Relaxed structures from a DFT study of these cases:
- bis(ethylbenzene)molybdenum adsorbed on a full inhibitor layer of (dimethylamino)trimethylsilane (bound by SiMe3(NMe2) + H* → SiC3H9* + C2H7N; 2.7 per nm²) on amorphous Al2O3 with 7.2 OH per nm²
- the reaction O-H* + Mo(PhEt)2 → O-Mo(PhEt)(PhEt·H)* (Mo(PhEt)2 = bis(ethylbenzene)molybdenum) at a full inhibitor layer of (dimethylamino)trimethylsilane (bound by SiMe3(NMe2) + H* → SiC3H9* + C2H7N; 2.7 per nm²) on amorphous Al2O3 with 7.2 OH per nm²
- bis(ethylbenzene)molybdenum adsorbed on a full inhibitor layer of (dimethylamino)trimethylsilane (bound by SiMe3(NMe2) + H* → SiC3H9* + C2H7N; 2.7 per nm²), less one molecule per cell, on amorphous Al2O3 with 7.2 OH per nm²
- the reaction O-H* + Mo(PhEt)2 → O-Mo(PhEt)(PhEt·H)* (Mo(PhEt)2 = bis(ethylbenzene)molybdenum) at a full inhibitor layer of (dimethylamino)trimethylsilane (bound by SiMe3(NMe2) + H* → SiC3H9* + C2H7N; 2.7 per nm²), less one molecule per cell, on amorphous Al2O3 with 7.2 OH per nm²

They can include metastable forms and reference structures, such as a clean host or a free molecule. Learned potentials proposed many of the starting structures, and made any amorphous part.

A slab (Al36C25H58MoO61Si3), relaxed in r2SCAN+rVV10 with the first 52 atoms held:
184
Lattice="10.3634 0 0 -0.0736 10.699 0 0 0 32.5" pbc="T T F"
H 0.559 4.656 6
H 9.607 0.713 6.199
H 5.632 10.403 6.731
O 0.467 5.129 6.829
O 9.748 10.666 6.761
H 9.216 6.821 7.071
O 5.081 10.394 7.52
H 5.85 3.325 7.611
H 1.074 0.032 7.696
O 8.667 6.339 7.703
O 9.895 2.857 7.856
O 7.309 9.059 7.923
O 7.394 1.112 8.008
O 5.21 2.731 8.013
O 2.407 3.369 8.13
Al 9.449 4.684 8.081
Al 1.776 5.05 8.104
O 2.843 6.349 8.106
Al 8.641 10.293 8.097
O 1.708 0.529 8.281
Al 1.059 2.227 8.485
Al 5.694 1.061 8.626
O 7.882 4.029 8.639
O 9.609 8.793 8.656
Al 8.473 2.212 8.85
Al 5.698 9.097 8.78
Al 8.071 7.672 8.858
O 3.776 9.044 9.201
Al 3.864 3.176 9.336
O 0.419 4.942 9.326
O 9.387 0.712 9.424
Al 3.141 7.388 9.432
O 4.031 1.361 9.509
O 6.329 7.542 9.528
Al 2.936 10.63 9.5
O 5.972 10.427 9.972
Al 6.879 4.149 10.114
O 0.801 2.328 10.245
O 5.134 4.168 10.174
Al 10.305 8.272 10.16
O 1.593 7.613 10.329
O 9.011 7.104 10.36
O 7.605 2.534 10.503
O 2.728 4.054 10.619
Al 0.226 0.58 10.739
O 4.096 6.629 10.674
Al 0.954 4.024 10.781
O 1.936 10.629 10.955
O 7.274 5.504 11.122
Al 5.875 6.843 11.183
O 9.971 9.604 11.252
Al 4.009 4.947 11.604
Al 5.878 10.119 11.639
Al 8.89 5.924 11.7
O 10.069 4.554 11.958
Al 8.002 1.812 12.092
Al 2 7.284 12.086
O 9.725 1.31 12.208
O 6.37 8.451 12.185
O 4.383 10.542 12.498
O 6.874 0.544 12.589
O 2.475 5.653 12.567
O 5.238 5.969 12.611
O 0.295 7.455 12.686
Al 2.548 10.398 12.7
O 4.484 3.603 12.81
Al 10.097 9.152 12.902
O 2.758 8.531 13.083
O 7.589 3.11 13.171
O 2.29 1.448 13.299
O 8.635 5.948 13.503
O 0.891 10.24 13.535
Al 0.371 1.226 13.726
Al 3.495 2.555 13.798
Al 6.005 3.342 13.81
Al 9.714 4.359 13.832
Al 7.077 8.519 13.858
Al 5.358 0.24 14.034
O 8.824 8.636 13.965
Al 2.263 5.404 14.304
Al 5.147 6.155 14.312
O 0.207 2.887 14.38
O 5.045 1.913 14.498
Al 9.97 7.062 14.451
O 0.561 5.529 14.552
O 2.573 3.718 14.805
O 6.507 7.153 14.778
O 6.598 9.975 14.794
H 1.614 3.347 14.851
O 6.038 4.731 14.921
O 3.513 6.551 14.867
O 3.83 10.038 14.897
O 9.421 0.837 14.957
Al 2.859 8.337 14.963
Al 7.65 5.643 15.085
O 1.012 8.038 15.211
O 8.634 4.171 15.322
Al 8.022 10.646 15.685
Al 9.197 2.519 15.753
H 3.763 10.273 15.835
O 8.865 6.773 15.93
O 7.56 1.602 16.231
H 0.931 8.127 16.171
H 8.56 7.609 16.334
O 3.029 8.445 16.715
H 6.939 1.862 16.913
H 4.528 4.193 16.923
O 8.433 9.482 16.891
H 6.19 7.967 17.23
O 10.001 2.615 17.275
H 0.692 5.553 17.316
H 5.276 2.695 17.479
H 5.181 10.678 17.501
H 3.538 2.887 17.592
H 1.138 9.735 17.611
C 4.486 3.421 17.692
H 5.254 6.528 17.688
H 0.486 0.648 17.767
H 8.21 5.348 17.87
H 1.911 4.464 17.978
C 5.487 7.562 17.961
H 3.619 0.359 18.092
Si 3.927 8.593 18.061
C 0.959 4.954 18.193
C 0.472 10.354 18.218
C 4.41 10.401 18.233
H 7.511 3.803 18.38
Si 9.134 9.613 18.385
Si 9.978 3.69 18.494
H 9.846 7.227 18.53
C 8.3 4.531 18.587
H 5.992 7.535 18.932
H 1.106 5.631 19.038
H 7.994 0.975 19.069
C 4.643 4.002 19.094
C 9.257 7.915 19.141
H 5.577 4.562 19.171
H 0.947 10.464 19.198
H 4.815 10.639 19.22
H 3.833 4.714 19.281
H 8.272 7.466 19.283
C 8.053 10.669 19.477
H 8.107 4.943 19.582
H 2.901 6.95 19.592
C 2.965 8.041 19.564
H 1.948 8.434 19.574
H 7.063 10.223 19.599
H 0.484 1.94 20.061
H 2.445 2.828 20.116
C 10.209 2.821 20.143
C 4.602 2.934 20.146
H 9.739 7.977 20.121
H 6.748 2.805 20.443
H 8.566 0.081 20.471
H 9.245 2.488 20.535
H 3.463 8.371 20.481
C 3.345 2.412 20.551
C 5.782 2.4 20.725
H 4.946 6.358 20.835
H 0.286 3.49 20.887
H 6.547 5.953 21.429
C 3.261 1.381 21.516
H 6.118 8.418 21.602
C 5.706 1.379 21.708
C 5.561 6.318 21.737
H 2.292 1.006 21.826
C 4.444 0.866 22.1
H 2.909 5.775 22.129
H 6.613 0.989 22.154
C 5.691 7.722 22.329
Mo 4.438 3.134 22.4
H 4.714 8.106 22.63
C 4.954 5.338 22.7
C 3.545 5.194 22.792
H 4.386 0.093 22.858
H 6.333 7.717 23.212
H 6.853 4.647 23.493
C 5.773 4.559 23.563
H 1.886 4.166 23.746
C 2.963 4.28 23.706
C 5.198 3.657 24.492
C 3.793 3.512 24.561
H 5.836 3.063 25.135
H 3.352 2.806 25.254

A slab (Al36C25H58MoO61Si3), relaxed in r2SCAN+rVV10 with the first 52 atoms held:
184
Lattice="10.3634 0 0 -0.0736 10.699 0 0 0 32.5" pbc="T T F"
H 0.559 4.656 6
H 9.607 0.713 6.199
H 5.632 10.403 6.731
O 0.467 5.129 6.829
O 9.748 10.666 6.761
H 9.216 6.821 7.071
O 5.081 10.394 7.52
H 5.85 3.325 7.611
H 1.074 0.032 7.696
O 8.667 6.339 7.703
O 9.895 2.857 7.856
O 7.309 9.059 7.923
O 7.394 1.112 8.008
O 5.21 2.731 8.013
O 2.407 3.369 8.13
Al 9.449 4.684 8.081
Al 1.776 5.05 8.104
O 2.843 6.349 8.106
Al 8.641 10.293 8.097
O 1.708 0.529 8.281
Al 1.059 2.227 8.485
Al 5.694 1.061 8.626
O 7.882 4.029 8.639
O 9.609 8.793 8.656
Al 8.473 2.212 8.85
Al 5.698 9.097 8.78
Al 8.071 7.672 8.858
O 3.776 9.044 9.201
Al 3.864 3.176 9.336
O 0.419 4.942 9.326
O 9.387 0.712 9.424
Al 3.141 7.388 9.432
O 4.031 1.361 9.509
O 6.329 7.542 9.528
Al 2.936 10.63 9.5
O 5.972 10.427 9.972
Al 6.879 4.149 10.114
O 0.801 2.328 10.245
O 5.134 4.168 10.174
Al 10.305 8.272 10.16
O 1.593 7.613 10.329
O 9.011 7.104 10.36
O 7.605 2.534 10.503
O 2.728 4.054 10.619
Al 0.226 0.58 10.739
O 4.096 6.629 10.674
Al 0.954 4.024 10.781
O 1.936 10.629 10.955
O 7.274 5.504 11.122
Al 5.875 6.843 11.183
O 9.971 9.604 11.252
Al 4.009 4.947 11.604
Al 5.879 10.118 11.639
Al 8.889 5.926 11.699
O 10.067 4.557 11.953
Al 8.002 1.813 12.092
Al 2.001 7.284 12.087
O 9.724 1.308 12.205
O 6.372 8.452 12.187
O 4.384 10.544 12.497
O 6.873 0.545 12.59
O 2.475 5.651 12.567
O 5.24 5.968 12.613
O 0.297 7.458 12.687
Al 2.551 10.396 12.7
O 4.483 3.604 12.814
Al 10.097 9.155 12.902
O 2.76 8.53 13.083
O 7.587 3.111 13.171
O 2.294 1.447 13.299
O 8.634 5.952 13.501
O 0.893 10.24 13.533
Al 0.374 1.227 13.719
Al 3.497 2.554 13.801
Al 6.005 3.344 13.815
Al 9.714 4.365 13.825
Al 7.079 8.522 13.862
Al 5.363 0.24 14.032
O 8.826 8.637 13.967
Al 2.264 5.402 14.304
Al 5.148 6.151 14.315
O 0.21 2.893 14.357
Al 9.972 7.066 14.45
O 5.048 1.913 14.502
O 0.562 5.532 14.545
O 2.575 3.716 14.814
O 6.507 7.154 14.779
O 6.605 9.982 14.798
H 1.616 3.347 14.856
O 6.037 4.729 14.932
O 3.513 6.548 14.865
O 3.838 10.032 14.895
O 9.425 0.841 14.95
Al 2.866 8.333 14.964
Al 7.651 5.644 15.087
O 1.019 8.039 15.217
O 8.639 4.175 15.319
Al 9.213 2.525 15.74
Al 8.029 10.655 15.69
H 3.786 10.261 15.835
O 8.867 6.776 15.929
O 7.586 1.614 16.248
H 0.937 8.122 16.178
H 8.565 7.611 16.336
O 3.053 8.433 16.718
H 6.951 1.883 16.915
O 8.438 9.495 16.901
O 10.087 2.637 17.22
H 0.677 5.644 17.153
H 6.18 7.748 17.225
H 4.05 3.734 17.254
H 5.459 10.475 17.392
H 1.19 9.775 17.597
H 0.494 0.678 17.669
H 5.296 2.598 17.747
H 1.981 4.579 17.69
H 5.153 6.397 17.749
H 3.903 0.35 17.826
C 1.039 5.044 17.992
H 8.31 5.397 17.952
C 5.461 7.422 17.979
Si 3.986 8.574 18.039
C 4.635 3.391 18.11
C 4.625 10.344 18.091
C 0.502 10.408 18.164
H 7.655 3.802 18.335
Si 10.125 3.741 18.411
H 9.934 7.261 18.449
Si 9.184 9.633 18.373
H 5.255 4.221 18.453
C 8.429 4.528 18.601
H 3.122 2.047 18.826
H 1.247 5.715 18.829
H 5.977 7.403 18.945
H 8.041 0.974 19.126
C 9.364 7.928 19.1
H 0.957 10.583 19.144
H 4.982 10.642 19.08
C 3.734 2.87 19.216
H 8.394 7.461 19.28
H 3.023 3.649 19.504
C 8.134 10.666 19.518
H 8.237 4.846 19.628
H 2.725 7.154 19.622
C 3.01 8.208 19.587
H 2.097 8.799 19.647
H 7.159 10.207 19.692
H 1.019 2.222 19.92
H 6.458 2.961 19.855
C 0.177 2.905 20.032
H 9.893 7.978 20.056
H 9.689 2.323 20.394
H 8.692 0.076 20.492
C 4.448 2.396 20.461
H 3.605 8.418 20.481
C 5.853 2.514 20.632
H 4.551 6.132 20.736
H 0.434 3.635 20.805
H 7.004 6.123 20.839
H 2.615 1.724 21.411
C 3.691 1.814 21.516
H 2.402 5.304 21.71
C 4.53 5.737 21.746
C 6.483 2.093 21.829
H 7.999 8.209 21.809
H 6.235 8.313 21.798
H 7.555 2.211 21.94
C 6.994 6.28 21.922
C 7.087 7.777 22.225
C 3.315 5.264 22.295
H 7.867 5.758 22.326
Mo 4.829 3.573 22.377
C 5.74 5.678 22.487
C 4.318 1.375 22.709
C 5.715 1.523 22.873
H 7.083 7.958 23.301
H 3.72 0.945 23.504
C 3.297 4.72 23.604
H 6.194 1.202 23.79
C 5.707 5.135 23.798
H 2.372 4.339 24.021
C 4.496 4.657 24.356
H 6.626 5.076 24.372
H 4.489 4.228 25.35

A slab (Al36C25H58MoO61Si3), relaxed in r2SCAN+rVV10 with the first 52 atoms held:
184
Lattice="10.3634 0 0 -0.0736 10.699 0 0 0 32.5" pbc="T T F"
H 0.559 4.656 6
H 9.607 0.713 6.199
H 5.632 10.403 6.731
O 0.467 5.129 6.829
O 9.748 10.666 6.761
H 9.216 6.821 7.071
O 5.081 10.394 7.52
H 5.85 3.325 7.611
H 1.074 0.032 7.696
O 8.667 6.339 7.703
O 9.895 2.857 7.856
O 7.309 9.059 7.923
O 7.394 1.112 8.008
O 5.21 2.731 8.013
O 2.407 3.369 8.13
Al 9.449 4.684 8.081
Al 1.776 5.05 8.104
O 2.843 6.349 8.106
Al 8.641 10.293 8.097
O 1.708 0.529 8.281
Al 1.059 2.227 8.485
Al 5.694 1.061 8.626
O 7.882 4.029 8.639
O 9.609 8.793 8.656
Al 8.473 2.212 8.85
Al 5.698 9.097 8.78
Al 8.071 7.672 8.858
O 3.776 9.044 9.201
Al 3.864 3.176 9.336
O 0.419 4.942 9.326
O 9.387 0.712 9.424
Al 3.141 7.388 9.432
O 4.031 1.361 9.509
O 6.329 7.542 9.528
Al 2.936 10.63 9.5
O 5.972 10.427 9.972
Al 6.879 4.149 10.114
O 0.801 2.328 10.245
O 5.134 4.168 10.174
Al 10.305 8.272 10.16
O 1.593 7.613 10.329
O 9.011 7.104 10.36
O 7.605 2.534 10.503
O 2.728 4.054 10.619
Al 0.226 0.58 10.739
O 4.096 6.629 10.674
Al 0.954 4.024 10.781
O 1.936 10.629 10.955
O 7.274 5.504 11.122
Al 5.875 6.843 11.183
O 9.971 9.604 11.252
Al 4.009 4.947 11.604
Al 5.878 10.12 11.639
Al 8.89 5.926 11.699
O 10.067 4.556 11.953
Al 8.002 1.814 12.092
Al 2 7.283 12.087
O 9.723 1.308 12.204
O 6.371 8.453 12.188
O 4.383 10.541 12.501
O 6.873 0.546 12.591
O 2.476 5.652 12.568
O 5.24 5.967 12.612
O 0.294 7.454 12.684
Al 2.548 10.396 12.7
O 4.484 3.602 12.813
Al 10.097 9.152 12.901
O 2.758 8.53 13.083
O 7.589 3.114 13.171
O 2.294 1.446 13.301
O 8.633 5.947 13.502
O 0.891 10.24 13.533
Al 0.372 1.226 13.719
Al 3.496 2.554 13.803
Al 6.005 3.344 13.811
Al 9.712 4.361 13.825
Al 7.078 8.524 13.863
Al 5.359 0.241 14.035
O 8.824 8.632 13.964
Al 2.263 5.402 14.306
Al 5.147 6.154 14.313
O 0.209 2.892 14.356
O 5.049 1.914 14.505
O 0.56 5.53 14.544
Al 9.968 7.062 14.45
O 2.577 3.718 14.814
O 6.508 7.153 14.776
O 6.603 9.985 14.801
O 9.419 0.842 14.946
H 1.619 3.347 14.859
O 6.037 4.73 14.929
O 3.513 6.55 14.866
O 3.835 10.032 14.901
Al 2.859 8.333 14.963
Al 7.652 5.643 15.085
O 1.012 8.037 15.211
O 8.639 4.172 15.327
Al 9.224 2.524 15.746
Al 8.025 10.661 15.691
H 3.768 10.266 15.839
O 8.865 6.767 15.934
H 0.931 8.121 16.172
O 7.594 1.62 16.262
H 8.561 7.602 16.339
O 3.03 8.432 16.718
H 6.934 1.916 16.892
O 8.449 9.488 16.884
H 4.655 3.993 17.132
O 10.128 2.602 17.207
H 0.665 5.604 17.161
H 6.192 7.97 17.184
H 5.18 10.669 17.514
H 2.061 4.627 17.636
H 1.185 9.665 17.619
H 0.554 0.593 17.721
H 5.276 6.519 17.652
H 5.228 2.502 17.901
C 5.505 7.555 17.925
H 3.53 2.92 17.984
C 4.537 3.344 18.003
C 1.101 5.02 17.978
H 8.207 4.971 18.042
H 3.611 0.33 18.093
Si 3.939 8.569 18.056
C 0.52 10.31 18.199
C 4.408 10.381 18.24
Si 10.283 3.645 18.443
Si 9.169 9.608 18.368
H 9.854 7.223 18.518
H 1.292 5.697 18.814
C 8.614 4.384 18.871
H 6.022 7.529 18.888
H 8.234 1.053 19.037
H 7.899 3.598 19.125
C 9.247 7.905 19.116
H 8.254 7.46 19.209
H 0.977 10.443 19.184
H 4.804 10.618 19.231
C 4.802 4.093 19.309
H 5.802 4.537 19.275
C 8.206 0.036 19.437
H 4.095 4.92 19.413
H 7.091 10.408 19.466
C 3.014 8.011 19.582
H 1.976 8.344 19.587
H 8.685 5.049 19.736
H 3.016 6.921 19.66
H 1.512 2.291 19.816
C 0.523 2.733 19.956
H 6.55 2.144 20.105
H 9.687 7.947 20.117
H 10.197 1.927 20.215
H 8.574 0.075 20.466
C 4.689 3.191 20.505
H 3.497 8.407 20.481
H 6.86 6.178 20.688
C 5.683 2.205 20.753
H 0.581 3.405 20.817
H 2.824 4.027 21.213
H 5.24 6.662 21.161
H 6.77 8.636 21.157
C 3.573 3.26 21.377
C 6.266 6.552 21.528
C 5.552 1.291 21.828
H 6.319 0.544 21.999
C 6.8 7.913 21.976
H 8.181 4.65 22.055
H 7.834 7.835 22.319
C 3.438 2.36 22.464
C 6.283 5.53 22.627
C 4.428 1.369 22.685
Mo 5.44 3.414 22.655
C 7.368 4.625 22.773
H 6.204 8.311 22.801
H 2.58 2.43 23.122
H 4.334 0.685 23.521
H 4.384 6.157 23.47
C 5.223 5.476 23.574
C 7.384 3.668 23.817
H 8.211 2.973 23.901
C 5.241 4.535 24.631
C 6.316 3.62 24.748
H 4.419 4.498 25.336
H 6.317 2.881 25.54

A slab (Al36C9H38O61Si3), relaxed in r2SCAN+rVV10 with the first 52 atoms held:
147
Lattice="10.3634 0 0 -0.0736 10.699 0 0 0 27.5" pbc="T T F"
H 0.559 4.656 6
H 9.607 0.713 6.199
H 5.632 10.403 6.731
O 0.467 5.129 6.829
O 9.748 10.666 6.761
H 9.216 6.821 7.071
O 5.081 10.394 7.52
H 5.85 3.325 7.611
H 1.074 0.032 7.696
O 8.667 6.339 7.703
O 9.895 2.857 7.856
O 7.309 9.059 7.923
O 7.394 1.112 8.008
O 5.21 2.731 8.013
O 2.407 3.369 8.13
Al 9.449 4.684 8.081
Al 1.776 5.05 8.104
O 2.843 6.349 8.106
Al 8.641 10.293 8.097
O 1.708 0.529 8.281
Al 1.059 2.227 8.485
Al 5.694 1.061 8.626
O 7.882 4.029 8.639
O 9.609 8.793 8.656
Al 8.473 2.212 8.85
Al 5.698 9.097 8.78
Al 8.071 7.672 8.858
O 3.776 9.044 9.201
Al 3.864 3.176 9.336
O 0.419 4.942 9.326
O 9.387 0.712 9.424
Al 3.141 7.388 9.432
O 4.031 1.361 9.509
O 6.329 7.542 9.528
Al 2.936 10.63 9.5
O 5.972 10.427 9.972
Al 6.879 4.149 10.114
O 0.801 2.328 10.245
O 5.134 4.168 10.174
Al 10.305 8.272 10.16
O 1.593 7.613 10.329
O 9.011 7.104 10.36
O 7.605 2.534 10.503
O 2.728 4.054 10.619
Al 0.226 0.58 10.739
O 4.096 6.629 10.674
Al 0.954 4.024 10.781
O 1.936 10.629 10.955
O 7.274 5.504 11.122
Al 5.875 6.843 11.183
O 9.971 9.604 11.252
Al 4.009 4.947 11.604
Al 5.878 10.118 11.639
Al 8.89 5.926 11.7
O 10.065 4.555 11.953
Al 8.002 1.814 12.093
Al 1.998 7.282 12.085
O 9.723 1.309 12.203
O 6.369 8.453 12.192
O 4.382 10.541 12.497
O 6.87 0.548 12.59
O 2.475 5.651 12.567
O 5.24 5.969 12.613
O 0.291 7.453 12.683
Al 2.548 10.396 12.7
O 4.486 3.602 12.809
Al 10.095 9.151 12.902
O 2.755 8.53 13.08
O 7.591 3.114 13.172
O 2.292 1.446 13.298
O 8.631 5.944 13.504
O 0.889 10.24 13.535
Al 0.368 1.226 13.719
Al 3.497 2.553 13.796
Al 6.005 3.344 13.812
Al 9.708 4.356 13.826
Al 7.078 8.525 13.867
Al 5.362 0.242 14.03
O 8.825 8.629 13.967
Al 2.262 5.401 14.304
Al 5.148 6.153 14.314
O 0.21 2.89 14.36
Al 9.967 7.06 14.449
O 5.048 1.914 14.499
O 0.558 5.527 14.539
O 2.578 3.716 14.808
O 6.507 7.153 14.781
O 6.603 9.988 14.803
O 9.411 0.845 14.946
H 1.62 3.346 14.854
O 6.037 4.729 14.931
O 3.512 6.55 14.862
O 3.833 10.035 14.891
Al 2.861 8.333 14.957
Al 7.651 5.64 15.087
O 1.015 8.031 15.211
O 8.641 4.169 15.333
Al 8.022 10.665 15.7
Al 9.229 2.524 15.757
H 3.761 10.267 15.828
O 8.865 6.764 15.935
H 0.935 8.109 16.172
O 7.598 1.62 16.287
H 8.56 7.598 16.34
O 3.043 8.443 16.71
O 8.434 9.496 16.9
H 7.011 1.885 16.996
H 0.699 5.555 17.07
O 10.134 2.595 17.218
H 6.209 7.925 17.222
H 5.203 10.656 17.497
H 2.11 4.627 17.611
H 1.172 9.658 17.606
H 0.55 0.588 17.719
H 5.254 6.499 17.688
C 1.136 5.019 17.917
C 5.499 7.534 17.953
H 3.642 0.34 18.086
Si 3.945 8.57 18.053
H 8.263 4.946 18.196
C 0.515 10.303 18.193
C 4.433 10.384 18.229
Si -0.004 3.633 18.447
Si 9.165 9.604 18.379
H 9.855 7.216 18.499
H 1.305 5.735 18.725
H 5.996 7.508 18.927
C 8.703 4.33 18.986
H 8.199 1.034 19.115
C 9.258 7.895 19.112
H 8.004 3.522 19.221
H 8.27 7.444 19.223
H 0.983 10.431 19.173
H 4.844 10.608 19.216
C 8.222 0.009 19.493
H 1.755 2.335 19.619
H 3.008 6.918 19.628
C 3.006 8.009 19.568
H 1.968 8.342 19.569
H 7.122 10.345 19.573
C 0.78 2.744 19.893
H 8.792 4.956 19.877
H 9.719 7.932 20.103
H 0.159 1.917 20.244
H 8.642 0.042 20.501
H 3.482 8.386 20.477
H 0.93 3.429 20.731

A slab (Al36C9H38O61Si3), relaxed in r2SCAN+rVV10 with the first 52 atoms held:
147
Lattice="10.3634 0 0 -0.0736 10.699 0 0 0 27.5" pbc="T T F"
H 0.559 4.656 6
H 9.607 0.713 6.199
H 5.632 10.403 6.731
O 0.467 5.129 6.829
O 9.748 10.666 6.761
H 9.216 6.821 7.071
O 5.081 10.394 7.52
H 5.85 3.325 7.611
H 1.074 0.032 7.696
O 8.667 6.339 7.703
O 9.895 2.857 7.856
O 7.309 9.059 7.923
O 7.394 1.112 8.008
O 5.21 2.731 8.013
O 2.407 3.369 8.13
Al 9.449 4.684 8.081
Al 1.776 5.05 8.104
O 2.843 6.349 8.106
Al 8.641 10.293 8.097
O 1.708 0.529 8.281
Al 1.059 2.227 8.485
Al 5.694 1.061 8.626
O 7.882 4.029 8.639
O 9.609 8.793 8.656
Al 8.473 2.212 8.85
Al 5.698 9.097 8.78
Al 8.071 7.672 8.858
O 3.776 9.044 9.201
Al 3.864 3.176 9.336
O 0.419 4.942 9.326
O 9.387 0.712 9.424
Al 3.141 7.388 9.432
O 4.031 1.361 9.509
O 6.329 7.542 9.528
Al 2.936 10.63 9.5
O 5.972 10.427 9.972
Al 6.879 4.149 10.114
O 0.801 2.328 10.245
O 5.134 4.168 10.174
Al 10.305 8.272 10.16
O 1.593 7.613 10.329
O 9.011 7.104 10.36
O 7.605 2.534 10.503
O 2.728 4.054 10.619
Al 0.226 0.58 10.739
O 4.096 6.629 10.674
Al 0.954 4.024 10.781
O 1.936 10.629 10.955
O 7.274 5.504 11.122
Al 5.875 6.843 11.183
O 9.971 9.604 11.252
Al 4.009 4.947 11.604
Al 5.878 10.119 11.639
Al 8.89 5.925 11.7
O 10.066 4.554 11.953
Al 8.002 1.814 12.093
Al 1.999 7.282 12.085
O 9.723 1.309 12.204
O 6.371 8.454 12.19
O 4.383 10.542 12.497
O 6.87 0.547 12.59
O 2.474 5.651 12.565
O 5.24 5.968 12.612
O 0.293 7.454 12.684
Al 2.548 10.396 12.701
O 4.486 3.603 12.811
Al 10.096 9.152 12.902
O 2.756 8.53 13.081
O 7.591 3.114 13.173
O 2.292 1.446 13.297
O 8.632 5.944 13.504
O 0.888 10.24 13.537
Al 0.367 1.226 13.721
Al 3.496 2.553 13.795
Al 6.006 3.344 13.814
Al 9.708 4.357 13.827
Al 7.078 8.524 13.865
Al 5.361 0.242 14.03
O 8.826 8.631 13.968
Al 2.262 5.4 14.303
Al 5.149 6.152 14.314
O 0.21 2.89 14.365
Al 9.97 7.06 14.449
O 5.047 1.913 14.501
O 0.559 5.527 14.538
O 2.576 3.715 14.807
O 6.508 7.154 14.78
O 6.603 9.986 14.803
O 9.41 0.846 14.947
H 1.618 3.344 14.851
O 6.038 4.729 14.932
O 3.514 6.547 14.861
O 3.831 10.036 14.893
Al 2.865 8.329 14.958
Al 7.652 5.641 15.088
O 1.019 8.031 15.215
O 8.641 4.171 15.334
Al 8.021 10.665 15.699
Al 9.223 2.525 15.76
H 3.763 10.271 15.83
O 8.867 6.766 15.934
H 0.937 8.101 16.176
O 7.587 1.621 16.277
H 8.563 7.599 16.341
O 3.063 8.428 16.709
O 8.437 9.502 16.904
H 6.997 1.88 16.986
H 0.652 5.567 17.065
O 10.113 2.592 17.23
H 6.237 7.936 17.219
H 2.083 4.631 17.536
H 5.228 10.637 17.471
H 1.199 9.656 17.571
H 0.574 0.586 17.671
H 5.307 6.491 17.677
C 1.123 5.024 17.888
C 5.532 7.529 17.946
Si 3.972 8.558 18.046
H 3.683 0.334 18.097
H 8.259 4.925 18.222
C 0.546 10.307 18.155
C 4.472 10.369 18.22
Si 0.003 3.635 18.45
Si 9.194 9.617 18.369
H 9.852 7.22 18.49
H 1.328 5.731 18.694
H 6.028 7.509 18.921
C 8.726 4.343 19.021
H 8.251 1.058 19.097
C 9.284 7.912 19.115
H 1.022 10.447 19.13
H 4.906 10.586 19.198
H 8.034 3.548 19.314
H 8.292 7.479 19.258
C 8.279 0.04 19.491
H 1.774 2.309 19.576
H 3.022 6.913 19.621
C 3.035 8.003 19.565
H 2.001 8.351 19.575
H 7.179 10.382 19.605
C 0.82 2.749 19.879
H 8.844 5.008 19.88
H 9.774 7.949 20.091
H 0.193 1.944 20.268
H 8.726 0.087 20.487
H 3.522 8.37 20.473
H 1.02 3.443 20.7
